Relaxed crystal structures

Sm3(BO3)S3 (P-1), relaxed in r2SCAN+rVV10:
{"group": "P-1", "cell": {"a": 4.02, "b": 7.643, "c": 11.246, "alpha": 91.37, "beta": 91.1, "gamma": 90.52}, "sites": [["Sm", "2i", 0.2253, 0.2409, 0.0051], ["Sm", "2i", 0.2302, 0.6308, 0.677], ["Sm", "2i", 0.2624, 0.14, 0.6481], ["B", "2i", 0.3908, 0.5585, 0.1485], ["O", "2i", 0.2655, 0.6254, 0.045], ["O", "2i", 0.2772, 0.4014, 0.1895], ["O", "2i", 0.3227, 0.3656, 0.803], ["S", "2i", 0.2382, 0.6255, 0.4172], ["S", "2i", 0.2534, 0.94, 0.8603], ["S", "2i", 0.2538, 0.1157, 0.3948]]}

TbB3O6 (C2/c), relaxed in r2SCAN+rVV10:
{"group": "I2/a", "cell": {"a": 7.782, "b": 7.955, "c": 6.152, "beta": 94.1}, "sites": [["Tb", "4e", 0.25, 0.0499, 0], ["B", "4e", 0.25, 0.4688, 0], ["B", "8f", 0.5263, 0.3129, 0.1152], ["O", "8f", 0.3551, 0.3573, 0.1496], ["O", "8f", 0.6487, 0.438, 0.1462], ["O", "8f", 0.5518, 0.1556, 0.0555]]}

KNbB2O6 (Pmn21), no spin, relaxed in r2SCAN+rVV10:
{"group": "Pmn2_1", "cell": {"a": 7.388, "b": 3.958, "c": 9.054}, "sites": [["K", "2a", 0, 0.4752, 0.602], ["Nb", "2a", 0, 0.2251, -0.0015], ["B", "4b", 0.1665, -0.0176, 0.288], ["O", "2a", 0, 0.6783, -0.0011], ["O", "2a", 0, -0.0477, 0.361], ["O", "4b", 0.1839, 1.1554, 0.16], ["O", "4b", 0.3082, -0.1794, 0.3507]]}

KNbB2O6 (Pna21), relaxed in r2SCAN+rVV10:
{"group": "Pna2_1", "cell": {"a": 7.709, "b": 7.264, "c": 9.163}, "sites": [["K", "4a", 0.0137, 0.2497, 0], ["Nb", "4a", 0.142, 0.2347, 0.3963], ["B", "4a", 0.2079, 0.5723, 0.1832], ["B", "4a", 0.2295, 0.4042, 0.6867], ["O", "4a", 0.0838, 0.8266, 0.8983], ["O", "4a", 0.1223, 0.4372, 0.257], ["O", "4a", 0.1299, 0.4019, 0.5655], ["O", "4a", 0.2141, 0.0644, 0.2427], ["O", "4a", 0.2208, 0.7414, 0.2564], ["O", "4a", 0.2269, 0.0458, 0.5474]]}

KTaB2O6 (Pna21), relaxed in r2SCAN+rVV10:
{"group": "Pna2_1", "cell": {"a": 7.602, "b": 7.287, "c": 9.239}, "sites": [["K", "4a", 0.0165, 0.2466, 0], ["Ta", "4a", 0.1547, 0.2388, 0.3959], ["B", "4a", 0.2104, 0.5733, 0.1825], ["B", "4a", 0.2302, 0.4056, 0.6857], ["O", "4a", 0.0835, 0.8179, 0.8979], ["O", "4a", 0.1259, 0.4379, 0.256], ["O", "4a", 0.1339, 0.4072, 0.563], ["O", "4a", 0.2116, 0.0632, 0.2442], ["O", "4a", 0.2234, 0.7419, 0.2549], ["O", "4a", 0.2246, 0.0477, 0.5472]]}

YB3O6 (Pca21), relaxed in r2SCAN+rVV10:
{"group": "Pca2_1", "cell": {"a": 18.146, "b": 4.369, "c": 4.222}, "sites": [["Y", "4a", 0.1639, 0.1954, 0.62], ["B", "4a", -0.0015, 0.1769, 0.0366], ["B", "4a", 0.0742, 0.6726, 0.0625], ["B", "4a", 0.2126, 0.6532, 0.1046], ["O", "4a", 0.0145, 0.8637, 0.8963], ["O", "4a", 0.0632, 0.3549, -0.0256], ["O", "4a", 0.0694, 0.7257, 0.4014], ["O", "4a", 0.1456, 0.7746, -0.0465], ["O", "4a", 0.222, 0.7646, 0.4275], ["O", "4a", 0.2093, 0.3232, 0.1085]]}

YB3O6 (Ibam), relaxed in r2SCAN+rVV10:
{"group": "Ibam", "cell": {"a": 6.037, "b": 8.305, "c": 7.749}, "sites": [["Y", "4a", 0, 0, 0.25], ["B", "4b", 0.5, 0, 0.25], ["B", "8j", 0.1205, 0.3136, 0], ["O", "8j", 0.0674, 0.158, 0], ["O", "16k", 0.1535, 0.3993, 0.152]]}
